Relaxed structures from a DFT study of interstitial N at the coincidence interface of C54 TiSi2(001) with two sheets of graphene

They can include metastable forms and reference structures, such as a clean host or a free molecule. Learned potentials proposed many of the starting structures, and made any amorphous part.

A periodic cell (1 N, 64 Si and 32 Ti atoms), relaxed in r2SCAN+rVV10:
97
Lattice="9.5415 0 0 4.7707 8.214 8.507 4.7707 -8.214 8.507" pbc="T T T"
Si 3.476 -0.881 1.774
Si 8.252 -0.885 1.757
Ti 1.1 0.45 1.761
Ti 5.854 0.461 1.761
Si 7.022 -0.311 3.834
Si 9.475 1.217 3.835
Si 2.273 -2.93 3.906
Si 7.041 -2.945 3.898
Ti 4.663 -1.612 3.896
Ti 9.434 -1.595 3.893
Si 2.292 -0.259 3.89
Si 4.662 1.166 3.892
Ti 2.292 2.513 3.895
Ti 7.063 2.496 3.892
Ti 8.248 0.454 5.888
Si 3.485 -4.992 6.041
Si 8.243 -4.995 6.037
Ti 5.865 -3.658 6.032
Ti 10.639 -3.668 6.029
Si 8.244 -2.369 6.008
Si 3.487 -2.337 6.024
Si 5.848 -0.886 6.001
Si 10.673 -0.9 6.006
Ti 3.477 0.456 6.029
Si 5.825 1.804 6.006
Si 10.649 1.793 6.001
Si 3.468 3.243 6.026
Si 8.251 3.273 6.009
Ti 5.858 4.579 6.029
Ti 10.631 4.569 6.032
N 8.248 0.453 7.767
Si 9.443 -2.95 8.145
Si 7.053 3.854 8.145
Si 7.061 -7.039 8.161
Si 11.823 -7.048 8.162
Ti 4.678 -5.699 8.159
Ti 9.441 -5.71 8.162
Si 7.067 -4.353 8.16
Si 11.839 -4.375 8.156
Si 4.689 -2.92 8.155
Ti 11.844 -1.612 8.152
Ti 7.108 -1.504 8.158
Si 4.687 -0.25 8.163
Si 11.812 1.155 8.165
Ti 9.388 2.405 8.159
Ti 4.653 2.513 8.152
Si 11.809 3.825 8.154
Si 4.658 5.28 8.158
Si 9.43 5.259 8.16
Ti 7.054 6.609 8.163
Ti 11.817 6.598 8.159
Si 9.586 -0.482 8.359
Si 6.91 1.388 8.358
Si 8.247 -6.427 10.279
Si 13.014 -6.423 10.263
Si 5.873 -4.978 10.278
Si 10.64 -4.986 10.283
Ti 8.258 -3.654 10.295
Ti 13.027 -3.644 10.28
Si 5.876 -2.315 10.279
Si 10.649 -2.337 10.306
Si 13.023 -0.877 10.296
Si 13.015 1.784 10.294
Si 5.847 3.242 10.308
Si 10.62 3.222 10.28
Ti 8.239 4.565 10.294
Ti 13.011 4.555 10.28
Si 5.855 5.893 10.282
Si 10.621 5.884 10.277
Si 8.236 -0.881 10.402
Ti 5.847 0.448 10.359
Ti 10.65 0.463 10.359
Si 8.258 1.787 10.401
Si 9.453 -4.378 12.413
Si 14.226 -4.364 12.404
Si 7.06 -2.933 12.414
Si 11.846 -2.938 12.42
Ti 9.459 -1.619 12.45
Ti 14.224 -1.599 12.416
Si 11.842 -0.28 12.439
Si 14.197 1.186 12.441
Ti 11.812 2.499 12.415
Si 9.437 3.839 12.412
Si 14.193 3.845 12.418
Si 7.051 -0.247 12.469
Si 9.444 1.153 12.469
Ti 7.036 2.52 12.45
Si 8.24 -2.316 14.547
Si 13.023 -2.313 14.542
Si 10.635 -0.873 14.559
Si 15.395 -0.884 14.556
Ti 8.248 0.456 14.569
Ti 13.019 0.456 14.555
Si 10.642 1.79 14.555
Si 15.402 1.779 14.558
Si 9.444 -0.262 16.668
Si 14.206 -0.271 16.667

A periodic cell (1 N, 64 Si and 32 Ti atoms), relaxed in r2SCAN+rVV10:
97
Lattice="9.5415 0 0 4.7707 8.214 8.507 4.7707 -8.214 8.507" pbc="T T T"
Si 3.586 -0.875 2.02
Si 8.337 -0.865 2.026
Si 1.192 0.569 2.015
Si 5.956 0.579 2.018
Ti 3.575 1.905 2.01
Ti 8.344 1.903 2.001
Si 9.556 -2.92 4.149
Si 2.388 -1.482 4.149
Ti 9.541 -0.136 4.147
Si 2.384 1.181 4.139
Si 7.16 1.179 4.133
Si 4.764 2.624 4.132
Si 9.599 2.626 4.069
Ti 2.382 3.962 4.114
Ti 7.145 3.964 4.119
Si 4.78 -2.925 4.16
Si 7.152 -1.482 4.155
Ti 4.772 -0.139 4.151
Si 3.561 3.236 6.247
Si 8.364 3.16 6.161
Si 5.804 4.651 6.174
Si 10.774 4.688 6.244
Ti 3.553 6.027 6.246
Si 3.581 -4.974 6.28
Si 8.358 -4.983 6.278
Si 5.969 -3.543 6.282
Si 10.735 -3.536 6.279
Ti 3.577 -2.205 6.276
Ti 8.351 -2.213 6.27
Si 5.964 -0.872 6.274
Si 10.733 -0.867 6.272
Si 3.572 0.567 6.272
Si 8.354 0.585 6.278
Ti 5.95 1.884 6.255
Ti 10.715 1.924 6.275
Ti 8.334 5.913 6.307
N 7.991 4.095 7.695
Si 6.872 5.387 8.298
Si 4.771 -7.02 8.395
Si 9.54 -7.033 8.394
Si 7.165 -5.597 8.388
Si 11.926 -5.588 8.392
Ti 4.772 -4.254 8.393
Ti 9.542 -4.254 8.397
Si 7.157 -2.915 8.392
Si 11.928 -2.923 8.399
Si 4.774 -1.485 8.4
Si 9.545 -1.485 8.396
Ti 11.932 -0.161 8.402
Ti 7.168 -0.124 8.393
Si 4.752 1.152 8.39
Si 9.56 1.159 8.416
Si 7.037 2.623 8.447
Si 11.99 2.579 8.394
Ti 4.72 3.96 8.394
Si 11.975 5.333 8.408
Si 9.57 6.779 8.405
Si 14.244 6.789 8.407
Ti 7.161 8.042 8.397
Ti 11.919 8.081 8.397
Ti 9.717 3.947 8.453
Si 5.979 -4.969 10.49
Si 10.735 -4.977 10.515
Si 8.343 -3.541 10.503
Si 13.122 -3.536 10.514
Ti 5.964 -2.2 10.516
Ti 10.739 -2.207 10.523
Si 8.353 -0.862 10.519
Si 13.124 -0.879 10.534
Si 5.975 0.584 10.526
Si 10.749 0.564 10.53
Ti 8.36 1.911 10.532
Ti 13.136 1.893 10.54
Si 5.973 3.276 10.536
Si 13.128 4.675 10.548
Ti 5.975 6.006 10.516
Ti 10.734 5.997 10.526
Si 10.784 3.189 10.592
Si 8.357 4.712 10.583
Si 9.498 -2.896 12.609
Si 7.146 -1.469 12.634
Ti 14.316 -0.142 12.649
Si 14.314 -2.938 12.65
Si 11.932 -1.491 12.663
Ti 9.542 -0.147 12.653
Si 7.163 1.189 12.652
Si 11.935 1.17 12.663
Si 9.543 2.625 12.668
Si 14.315 2.625 12.665
Ti 7.161 3.957 12.681
Ti 11.943 3.961 12.68
Si 10.716 -0.883 14.784
Si 15.506 -0.881 14.771
Si 8.347 0.58 14.774
Si 13.122 0.551 14.781
Ti 10.74 1.894 14.783
Ti 15.509 1.901 14.776

A periodic cell (1 N, 64 Si and 32 Ti atoms), relaxed in r2SCAN+rVV10:
97
Lattice="9.5415 0 0 4.7707 8.214 8.507 4.7707 -8.214 8.507" pbc="T T T"
Si 2.546 0.174 0.362
Si 7.273 0.205 0.41
Si 8.443 -1.86 2.505
Si 3.692 -1.843 2.491
Si 10.852 -0.456 2.53
Si 6.049 -0.396 2.509
Ti 3.682 0.947 2.506
Si 6.075 2.282 2.497
Ti 8.413 0.907 2.609
Si 10.862 2.334 2.587
Si 12.048 -3.87 4.598
Si 7.32 -3.849 4.565
Si 4.908 -2.409 4.593
Si 9.666 -2.429 4.614
Ti 7.282 -1.076 4.62
Ti 12.06 -1.106 4.634
Si 4.886 0.255 4.632
Si 12.054 1.668 4.646
Ti 4.874 3.021 4.612
Si 7.266 4.348 4.611
Si 12.036 4.348 4.613
Si 9.673 0.236 4.661
Si 7.25 1.703 4.663
Ti 9.643 3.011 4.656
Si 13.205 -5.86 6.623
Si 6.117 -4.309 6.618
Ti 8.466 -3.128 6.738
Ti 13.233 -3.08 6.705
Si 6.081 -1.76 6.749
Si 10.843 -1.806 6.749
Si 6.079 3.734 6.742
Si 10.854 3.739 6.75
Ti 8.464 5.071 6.737
Ti 13.235 5.079 6.742
Si 6.082 6.4 6.731
Si 10.847 6.398 6.741
Si 8.462 -5.912 6.751
Si 10.866 -4.457 6.751
Si 8.463 -0.367 6.761
Si 13.229 -0.347 6.754
Ti 6.073 0.967 6.766
Ti 10.85 0.972 6.764
Si 8.462 2.295 6.766
Si 13.241 2.307 6.751
N 4.721 -5.762 8.131
Ti 7.197 -5.24 8.849
Si 14.398 -3.897 8.818
Si 9.649 -6.544 8.883
Ti 12.085 -5.253 8.864
Si 9.655 -3.865 8.854
Si 7.26 -2.416 8.867
Si 12.044 -2.445 8.864
Ti 9.649 -1.105 8.881
Ti 14.421 -1.07 8.873
Si 7.27 0.236 8.884
Si 12.031 0.231 8.882
Si 9.652 1.671 8.882
Si 14.413 1.669 8.878
Ti 7.259 2.997 8.871
Ti 12.036 2.998 8.869
Si 9.652 4.337 8.858
Si 14.421 4.316 8.86
Si 7.274 5.765 8.867
Si 12.028 5.778 8.866
Ti 14.422 7.016 8.882
Ti 9.654 7.11 8.869
Si 14.651 -6.99 9.25
Si 8.454 -4.495 10.972
Si 13.237 -4.509 11.001
Ti 10.842 -3.158 10.991
Ti 15.6 -3.18 10.972
Si 8.45 -1.831 11.002
Si 13.233 -1.845 10.987
Si 10.845 -0.389 11.007
Si 15.616 -0.393 11.008
Ti 13.233 0.938 11.004
Ti 8.469 0.953 11.002
Si 10.857 2.278 10.989
Si 15.606 2.289 10.991
Si 8.457 3.724 10.977
Si 13.245 3.703 10.982
Ti 10.841 5.052 10.983
Ti 15.611 5.052 10.99
Si 9.657 -2.42 13.118
Si 14.432 -2.429 13.117
Ti 12.046 -1.103 13.117
Ti 16.822 -1.09 13.135
Si 9.666 0.245 13.142
Si 14.432 0.239 13.132
Si 12.041 1.685 13.127
Si 16.769 1.662 13.069
Ti 9.665 3.034 13.075
Ti 14.432 3.008 13.133
Si 13.233 -0.373 15.241
Si 18.014 -0.348 15.271
Ti 15.65 0.977 15.268
Ti 10.802 1.054 15.301

A periodic cell (1 N, 64 Si and 32 Ti atoms), relaxed in r2SCAN+rVV10:
97
Lattice="9.5415 0 0 4.7707 8.214 8.507 4.7707 -8.214 8.507" pbc="T T T"
Ti 7.157 0.006 0.005
Si 10.524 0.477 1.828
Ti 5.972 -2.06 2.134
Si 3.594 -0.792 2.104
Si 8.331 -0.739 2.144
Si 5.959 0.702 2.141
Ti 3.459 1.957 2.193
N 1.8 1.017 3.205
Si 2.43 -1.445 4.235
Ti 9.665 0.1 4.202
Si 4.795 2.8 4.248
Ti 7.162 -4.103 4.265
Si 4.789 -2.794 4.263
Si 9.556 -2.765 4.254
Si 7.173 -1.333 4.262
Ti 4.797 -0.013 4.279
Si 7.165 1.358 4.253
Si 9.53 2.849 4.288
Si 2.604 1.599 4.571
Ti 10.729 -6.15 6.388
Si 3.578 -4.828 6.382
Si 8.343 -4.829 6.397
Si 5.973 -3.386 6.391
Si 10.736 -3.372 6.382
Ti 3.589 -2.059 6.387
Ti 8.364 -2.057 6.388
Si 5.998 -0.727 6.389
Si 10.767 -0.683 6.361
Si 8.371 0.731 6.377
Ti 5.966 2.054 6.388
Si 8.327 3.407 6.401
Si 13.126 3.415 6.419
Si 5.963 4.84 6.388
Si 10.716 4.864 6.406
Si 3.646 0.644 6.476
Ti 10.713 2.106 6.47
Si 14.245 -6.799 8.422
Si 9.523 -6.885 8.524
Si 7.128 -5.471 8.54
Si 11.896 -5.427 8.511
Ti 9.53 -4.097 8.511
Ti 14.305 -4.094 8.512
Si 7.159 -2.782 8.518
Si 11.921 -2.768 8.509
Si 9.551 -1.324 8.503
Si 14.315 -1.326 8.518
Ti 7.165 -0.004 8.512
Ti 11.926 0.003 8.531
Si 9.537 1.322 8.536
Si 4.795 1.36 8.542
Si 7.16 2.763 8.52
Si 11.942 2.777 8.547
Ti 4.785 4.114 8.525
Ti 9.553 4.095 8.519
Si 7.178 5.411 8.494
Si 11.931 5.435 8.512
Si 4.768 6.862 8.481
Si 9.568 6.866 8.498
Ti 13.098 -6.141 10.621
Si 10.722 -4.821 10.638
Si 8.339 -3.388 10.645
Si 13.106 -3.361 10.637
Ti 10.731 -2.051 10.634
Ti 15.505 -2.031 10.639
Si 8.354 -0.727 10.632
Si 13.12 -0.714 10.64
Si 5.972 0.708 10.643
Si 10.739 0.723 10.646
Ti 8.351 2.05 10.646
Si 15.509 3.367 10.643
Si 8.362 4.815 10.642
Si 13.119 4.825 10.643
Ti 5.968 6.092 10.608
Si 15.464 -4.713 10.664
Ti 13.127 2.056 10.654
Si 10.738 3.385 10.651
Ti 11.923 -4.094 12.766
Ti 16.697 -4.029 12.797
Si 9.546 -2.765 12.763
Si 14.302 -2.756 12.765
Si 11.926 -1.325 12.756
Si 16.697 -1.307 12.764
Ti 9.538 0.004 12.753
Ti 14.313 0.01 12.761
Si 11.926 1.337 12.761
Si 16.692 1.352 12.764
Si 9.545 2.774 12.768
Si 14.31 2.787 12.775
Ti 7.16 4.089 12.768
Ti 17.88 -2.054 14.881
Ti 13.112 -2.035 14.888
Si 10.723 -0.717 14.86
Si 15.505 -0.703 14.887
Si 13.127 0.737 14.872
Si 17.869 0.7 14.864
Ti 10.739 2.057 14.877
Ti 11.95 -0.045 16.939

A periodic cell (1 N, 64 Si and 32 Ti atoms), relaxed in r2SCAN+rVV10:
97
Lattice="9.5415 0 0 4.7707 8.214 8.507 4.7707 -8.214 8.507" pbc="T T T"
Si 8.324 -0.704 2.043
Si 5.943 0.734 2.048
Si 3.559 -0.71 2.053
Si 1.165 0.757 2.077
Si 4.752 -2.77 4.171
Si 9.525 -2.791 4.172
Si 2.379 -1.327 4.178
Si 7.131 -1.34 4.179
Ti 9.525 -0.086 4.196
Ti 4.751 0.007 4.182
Si 7.087 1.284 4.181
Si 11.904 1.31 4.229
Si 4.753 2.777 4.195
Si 9.295 2.337 4.561
Si 3.548 -4.832 6.303
Si 8.34 -4.816 6.303
Si 5.947 -3.385 6.29
Si 10.701 -3.405 6.296
Ti 3.563 -2.061 6.295
Ti 8.335 -2.059 6.301
Si 10.733 -0.755 6.325
Si 5.941 -0.734 6.312
Si 3.586 0.711 6.33
Si 8.324 0.652 6.349
Ti 5.951 2.05 6.325
Si 3.56 3.387 6.318
Si 5.95 4.827 6.286
Si 10.709 4.811 6.315
Ti 10.762 2.006 6.428
Si 8.311 3.44 6.408
Si 9.515 -6.87 8.444
Si 7.177 -5.448 8.379
Si 11.903 -5.422 8.441
Ti 4.74 -4.069 8.39
Ti 9.514 -4.096 8.447
Si 7.128 -2.764 8.417
Si 11.856 -2.744 8.387
Si 4.725 -1.303 8.413
Si 9.508 -1.324 8.435
Ti 11.893 0.034 8.441
Ti 4.761 4.132 8.434
Si 7.142 5.454 8.434
Si 11.913 5.454 8.432
Si 4.748 6.901 8.43
Si 9.514 6.892 8.43
Si 14.28 -6.862 8.457
Ti 7.116 0.005 8.455
Si 9.503 1.343 8.481
Si 4.749 1.361 8.452
Si 7.121 2.773 8.467
Si 11.926 2.81 8.483
Ti 9.534 4.123 8.477
Si 5.976 -4.756 10.44
Si 13.056 -3.208 10.441
Ti 5.941 -1.979 10.522
Ti 8.297 -6.136 10.577
Ti 13.145 -6.058 10.613
Si 10.712 -4.806 10.572
Si 8.307 -3.353 10.57
Ti 10.707 -2.026 10.556
Si 8.333 -0.7 10.57
Si 13.094 -0.656 10.569
Si 10.714 0.74 10.581
Si 5.946 0.758 10.574
Ti 8.326 2.071 10.583
Ti 13.103 2.068 10.585
Si 5.935 3.412 10.572
Si 10.715 3.4 10.586
Si 8.323 4.842 10.57
Si 13.098 4.841 10.562
Ti 5.941 6.18 10.56
Ti 10.713 6.171 10.556
N 14.479 -4.653 11.953
Si 14.315 -2.792 12.637
Ti 11.973 -4.127 12.672
Ti 16.633 -4.142 12.688
Si 9.519 -2.758 12.674
Si 7.129 -1.341 12.683
Si 11.913 -1.307 12.687
Ti 9.526 0.008 12.703
Ti 14.294 0.041 12.693
Si 7.144 1.34 12.701
Si 11.905 1.345 12.704
Si 9.523 2.779 12.701
Si 14.304 2.778 12.697
Ti 7.139 4.111 12.691
Ti 11.916 4.111 12.691
Ti 8.333 -2.056 14.81
Ti 13.116 -2.077 14.79
Si 10.724 -0.724 14.822
Si 15.483 -0.739 14.806
Si 8.329 0.719 14.826
Si 13.099 0.714 14.827
Ti 15.484 2.039 14.822
Ti 10.705 2.054 14.82
Ti 16.671 0.008 16.938
Ti 11.895 0.02 16.955

A periodic cell (64 Si and 32 Ti atoms), relaxed in r2SCAN+rVV10:
96
Lattice="9.5415 0 0 4.7707 8.214 8.507 4.7707 -8.214 8.507" pbc="T T T"
Si 3.556 -0.715 2.061
Si 8.327 -0.715 2.061
Si 1.169 0.725 2.062
Si 5.94 0.725 2.062
Si 4.748 -2.768 4.188
Si 9.519 -2.768 4.188
Si 2.361 -1.328 4.188
Si 7.132 -1.328 4.189
Ti 4.748 0.008 4.19
Ti 9.519 0.007 4.19
Si 2.363 1.339 4.188
Si 7.133 1.338 4.188
Si 4.747 2.779 4.189
Si 9.517 2.779 4.189
Si 3.556 -4.822 6.315
Si 8.327 -4.822 6.315
Si 5.94 -3.382 6.316
Si 10.711 -3.382 6.316
Ti 3.555 -2.051 6.314
Ti 8.326 -2.052 6.314
Si 5.942 -0.715 6.315
Si 10.713 -0.715 6.315
Si 3.555 0.725 6.316
Si 8.325 0.725 6.315
Ti 5.941 2.056 6.314
Ti 10.711 2.056 6.313
Si 3.557 3.392 6.315
Si 8.327 3.393 6.315
Si 5.94 4.832 6.316
Si 10.711 4.832 6.315
Si 4.748 -6.875 8.441
Si 9.519 -6.875 8.441
Si 7.132 -5.435 8.442
Si 11.903 -5.435 8.442
Ti 4.748 -4.098 8.444
Ti 9.519 -4.099 8.443
Si 7.134 -2.768 8.441
Si 11.905 -2.768 8.441
Si 4.747 -1.328 8.442
Si 9.517 -1.328 8.442
Ti 7.134 0.009 8.443
Ti 11.904 0.009 8.443
Si 4.749 1.339 8.441
Si 9.519 1.339 8.441
Si 7.132 2.779 8.442
Si 11.903 2.779 8.442
Ti 4.748 4.116 8.443
Ti 9.519 4.116 8.443
Si 7.134 5.446 8.441
Si 11.905 5.446 8.441
Si 4.747 6.886 8.442
Si 9.518 6.886 8.442
Ti 8.326 -6.158 10.567
Ti 13.096 -6.159 10.568
Si 5.942 -4.822 10.569
Si 10.712 -4.822 10.569
Si 8.325 -3.382 10.569
Si 13.096 -3.382 10.569
Ti 5.94 -2.051 10.567
Ti 10.711 -2.051 10.567
Si 8.327 -0.715 10.568
Si 13.098 -0.715 10.568
Si 5.94 0.725 10.569
Si 10.71 0.725 10.569
Ti 8.326 2.056 10.567
Ti 13.096 2.056 10.567
Si 5.942 3.392 10.568
Si 10.712 3.392 10.568
Si 8.325 4.832 10.569
Si 13.096 4.832 10.569
Ti 5.94 6.162 10.567
Ti 10.711 6.163 10.567
Ti 7.134 -4.098 12.697
Ti 11.904 -4.099 12.697
Si 9.52 -2.768 12.695
Si 14.29 -2.768 12.695
Si 7.132 -1.328 12.696
Si 11.903 -1.328 12.696
Ti 9.519 0.008 12.697
Ti 14.29 0.009 12.697
Si 7.134 1.339 12.695
Si 11.904 1.339 12.695
Si 9.517 2.779 12.696
Si 14.288 2.779 12.696
Ti 7.134 4.115 12.697
Ti 11.904 4.115 12.697
Ti 8.326 -2.051 14.821
Ti 13.096 -2.051 14.821
Si 10.713 -0.715 14.822
Si 15.483 -0.715 14.822
Si 8.325 0.725 14.823
Si 13.096 0.725 14.823
Ti 10.711 2.056 14.821
Ti 15.482 2.056 14.821
Ti 11.904 0.009 16.95
Ti 16.675 0.009 16.95

A periodic cell (1 N, 64 Si and 32 Ti atoms), relaxed in r2SCAN+rVV10:
97
Lattice="9.5415 0 0 4.7707 8.214 8.507 4.7707 -8.214 8.507" pbc="T T T"
Ti 1.428 -1.275 2.024
Ti 6.199 -1.258 2.027
Si 3.799 0.077 2.03
Si 1.429 1.503 2.031
Si 8.613 0.025 2.086
Si 6.157 1.553 2.087
Ti 2.623 -3.312 4.134
Ti 7.393 -3.321 4.15
Si 5.006 -1.984 4.144
Si 9.781 -1.993 4.149
Si 2.613 -0.545 4.148
Si 2.613 2.124 4.147
Si 9.762 3.565 4.145
Si 7.38 -0.546 4.165
Ti 4.991 0.787 4.162
Ti 9.779 0.798 4.161
Si 7.389 2.127 4.164
Si 4.987 3.572 4.15
Ti 11.014 -5.473 6.268
Ti 6.209 -5.363 6.275
Si 8.596 -4.053 6.273
Si 3.807 -4.024 6.282
Si 6.203 -2.598 6.272
Si 10.973 -2.617 6.268
Ti 3.806 -1.269 6.263
Ti 8.585 -1.279 6.267
Si 6.189 0.074 6.267
Si 10.967 0.066 6.267
Si 3.801 1.511 6.268
Si 8.58 1.503 6.268
Ti 10.961 2.843 6.264
Ti 6.183 2.853 6.268
Si 3.795 4.198 6.267
Si 8.565 4.177 6.27
Si 6.173 5.632 6.274
Si 10.961 5.602 6.284
Ti 7.385 -7.422 8.4
Si 5.037 -6.073 8.42
Si 9.755 -6.084 8.427
Si 7.393 -4.634 8.403
Si 12.15 -4.603 8.421
Ti 5.003 -3.299 8.399
Ti 9.771 -3.307 8.397
Si 7.391 -1.978 8.386
Si 12.149 -1.977 8.391
Si 4.996 -0.536 8.377
Si 9.777 -0.548 8.379
Ti 7.384 0.793 8.367
Ti 12.155 0.793 8.381
Si 4.989 2.127 8.378
Si 9.771 2.116 8.376
Si 7.376 3.559 8.388
Si 12.16 3.557 8.393
Ti 4.997 4.892 8.397
Ti 9.765 4.882 8.4
Si 7.375 6.212 8.402
Si 12.159 6.18 8.42
Si 5.014 7.663 8.428
Si 9.729 7.651 8.424
Ti 12.157 -7.422 8.543
Ti 8.569 -5.364 10.531
Ti 13.34 -5.382 10.534
Si 6.18 -4.042 10.521
Si 10.948 -4.026 10.53
Si 8.571 -2.596 10.522
Si 13.327 -2.602 10.515
Ti 6.172 -1.282 10.484
Ti 10.949 -1.262 10.517
Si 8.582 0.09 10.465
Si 13.333 0.056 10.494
Si 6.188 1.489 10.466
Si 10.977 1.523 10.495
Ti 13.361 2.835 10.518
Ti 8.596 2.856 10.484
Si 6.197 4.176 10.521
Si 10.983 4.181 10.516
Si 8.589 5.62 10.523
Si 13.363 5.605 10.531
Si 7.395 -0.544 12.532
Si 7.375 2.125 12.535
Ti 7.374 -3.317 12.64
Si 14.523 -1.998 12.627
Si 12.149 -0.539 12.639
Ti 9.785 0.785 12.578
Ti 14.523 0.801 12.576
Si 12.158 2.121 12.639
Si 9.784 3.578 12.629
Ti 12.146 -3.307 12.656
Si 9.755 -1.978 12.655
Si 14.554 3.559 12.656
Si 15.585 -0.146 14.572
Si 8.723 1.722 14.582
Ti 13.329 -1.275 14.781
Ti 8.524 -1.167 14.776
Si 10.947 0.088 14.77
Si 13.364 1.492 14.772
N 16.923 0.786 15.169

A periodic cell (1 N, 64 Si and 32 Ti atoms), relaxed in r2SCAN+rVV10:
97
Lattice="9.5415 0 0 4.7707 8.214 8.507 4.7707 -8.214 8.507" pbc="T T T"
Ti 5.895 -2.105 2.232
Ti 10.7 -2.121 2.234
Si 3.531 -0.78 2.171
Si 5.925 0.658 2.155
Si 10.699 0.678 2.183
Ti 3.534 1.987 2.154
Ti 8.307 1.998 2.169
Si 8.286 -0.776 2.278
Ti 7.085 -4.176 4.326
Si 4.704 -2.842 4.314
Si 9.492 -2.809 4.344
Si 7.099 -1.41 4.345
Si 11.889 -1.375 4.316
Ti 4.732 -0.057 4.292
Ti 9.509 -0.038 4.326
Si 7.109 1.276 4.288
Si 11.895 1.282 4.295
Si 4.732 2.706 4.28
Si 9.501 2.722 4.289
Ti 7.112 4.044 4.278
Ti 11.882 4.062 4.276
Si 8.305 -4.879 6.422
Si 13.062 -4.877 6.417
Si 5.91 -3.436 6.433
Si 10.691 -3.446 6.431
Ti 8.296 -2.112 6.442
Ti 13.068 -2.112 6.429
Si 5.904 -0.772 6.431
Si 10.685 -0.784 6.433
Si 8.289 0.659 6.423
Si 13.073 0.657 6.419
Ti 5.909 1.988 6.413
Ti 10.677 1.979 6.41
Si 8.288 3.314 6.407
Si 13.072 3.284 6.389
Si 5.926 4.764 6.383
Si 10.643 4.754 6.39
Ti 8.296 6.102 6.409
N 13.07 6.108 8.147
Si 9.508 -6.951 8.536
Si 14.261 -6.922 8.526
Si 7.115 -5.496 8.54
Si 11.885 -5.518 8.543
Ti 9.498 -4.172 8.542
Ti 14.261 -4.162 8.546
Si 7.101 -2.823 8.542
Si 11.879 -2.831 8.541
Si 9.492 -1.394 8.543
Si 14.255 -1.386 8.543
Ti 11.874 -0.051 8.546
Ti 7.096 -0.041 8.542
Si 9.477 1.278 8.538
Si 14.249 1.298 8.542
Si 7.085 2.733 8.537
Si 11.873 2.705 8.528
Ti 9.471 4.043 8.535
Ti 14.208 4.152 8.541
Si 7.087 5.402 8.545
Si 9.504 6.806 8.546
Ti 11.927 8.062 8.541
Ti 7.122 8.169 8.536
Si 11.729 5.173 8.735
Si 14.407 7.04 8.746
Si 8.291 -3.447 10.646
Ti 10.69 -2.107 10.648
Ti 15.443 -2.118 10.649
Si 8.301 -0.773 10.645
Si 10.693 -4.892 10.659
Si 15.46 -4.885 10.664
Si 13.067 -3.444 10.663
Si 13.068 -0.775 10.662
Si 10.675 0.664 10.665
Si 15.441 0.673 10.661
Ti 8.288 2.002 10.66
Ti 13.057 1.993 10.675
Si 10.667 3.316 10.688
Si 15.439 3.335 10.661
Si 8.293 4.774 10.678
Si 13.077 4.77 10.782
Si 9.524 -2.873 12.723
Si 16.609 -1.344 12.724
Si 14.251 -2.823 12.779
Si 11.881 -1.397 12.78
Ti 9.481 -0.062 12.783
Ti 14.252 -0.044 12.786
Si 11.862 1.275 12.794
Si 16.63 1.289 12.786
Si 9.468 2.714 12.801
Si 14.255 2.718 12.795
Ti 16.632 4.059 12.799
Ti 8.294 -2.112 14.774
Si 10.723 -0.757 14.893
Si 15.437 -0.768 14.889
Si 13.076 0.683 14.915
Si 17.834 0.714 14.896
Ti 10.686 2.012 14.917
Ti 15.454 2.002 14.92

A periodic cell (48 C, 1 N, 42 Si and 21 Ti atoms), relaxed in r2SCAN+rVV10 with the first 33 atoms held:
112
Lattice="7.103 4.1253 0 -7.1453 4.1253 0 0.7723 -0.3913 22.6461" pbc="T T T"
C 6.3 3.184 16.144
C 0.373 1.12 16.191
C 2.747 1.121 16.25
C -0.817 1.809 16.179
C 1.558 1.809 16.234
C 3.932 1.809 16.219
C -0.826 3.184 16.191
C 1.55 3.184 16.238
C 3.924 3.184 16.204
C -2.015 3.872 16.206
C 0.36 3.873 16.208
C 2.735 3.872 16.236
C 5.109 3.873 16.162
C 7.485 3.872 16.178
C -2.023 5.246 16.186
C 0.351 5.247 16.192
C 5.1 5.247 16.18
C -0.837 5.934 16.155
C 1.536 5.935 16.239
C 3.912 5.934 16.238
C 1.527 7.309 16.238
C -3.199 3.184 16.254
C -4.39 3.873 16.267
C 2.726 5.246 16.253
Ti 2.7 6.632 19.547
Si 2.602 1.173 19.602
Ti 0.351 2.51 19.553
Ti 5.094 2.506 19.554
Si -1.908 3.836 19.601
Si 2.838 3.839 19.601
Si 7.571 3.85 19.591
Si 0.211 5.307 19.597
Si 4.976 5.291 19.595
Ti 0.766 0.832 1.169
Si -1.581 2.212 1.18
Si 3.169 2.214 1.178
Si -4.036 3.575 1.174
Si 0.713 3.577 1.177
Si 5.47 3.574 1.179
Ti -1.631 4.958 1.177
Ti 3.12 4.959 1.173
Si 0.773 6.341 1.174
Si -0.449 1.5 3.289
Ti -2.808 2.895 3.289
Ti 1.94 2.903 3.292
Si -5.155 4.296 3.287
Si -0.409 4.292 3.295
Si 4.338 4.282 3.288
Si -2.856 5.626 3.297
Si 1.891 5.629 3.286
Ti -0.453 7.015 3.298
Si 1.905 1.519 5.407
Ti -0.446 2.891 5.397
Ti 4.311 2.903 5.408
Si -2.77 4.288 5.414
Si 1.933 4.305 5.434
Si 6.685 4.279 5.421
Si -0.461 5.622 5.447
Si 4.279 5.605 5.402
Ti 1.916 7.02 5.401
Si 0.737 2.267 7.516
Si -3.892 2.371 7.469
Si 3.041 3.48 7.511
Si -6.295 3.687 7.48
Ti -3.991 4.994 7.546
Si -1.691 6.251 7.488
Si -1.633 3.509 7.559
Ti 5.47 4.92 7.578
Ti 0.744 4.993 7.632
Si 3.207 5.064 9.348
Si -0.326 6.923 9.321
Ti 0.857 0.926 9.691
Si -1.553 2.24 9.748
Si 3.294 2.368 9.735
Si 0.564 3.548 9.668
Si -4.107 3.587 9.679
Ti -1.746 4.875 9.686
N 1.705 2.513 10.463
Ti 5.152 3.993 10.767
C -1.916 5.193 12.749
C -1.925 6.579 12.708
C 6.404 4.521 12.84
C -0.732 7.267 12.771
C 4.021 3.14 12.855
C -3.102 4.517 12.898
C -0.724 4.511 12.875
C 4.016 4.518 12.919
C 5.205 5.21 12.881
C 0.458 6.575 12.888
C 0.486 1.086 13.01
C -1.904 2.463 12.951
C -3.092 3.145 12.975
C -0.717 3.143 13.006
C -5.475 4.519 13.034
C -4.289 5.208 13.025
C 0.463 5.204 12.95
C 2.826 5.209 13.034
C 2.823 6.58 13.029
C 1.633 7.266 12.999
C 0.471 2.454 13.124
C 2.843 2.452 13.051
C 1.645 4.517 13.089
C 1.658 3.141 13.159
Si 1.551 1.84 21.706
Si -0.86 3.17 21.706
Si 3.887 3.17 21.705
Ti -3.229 4.567 21.658
Ti 1.52 4.567 21.656
Ti 6.271 4.566 21.668
Si -0.848 5.962 21.705
Si 3.905 5.96 21.697
Si 1.491 7.299 21.695
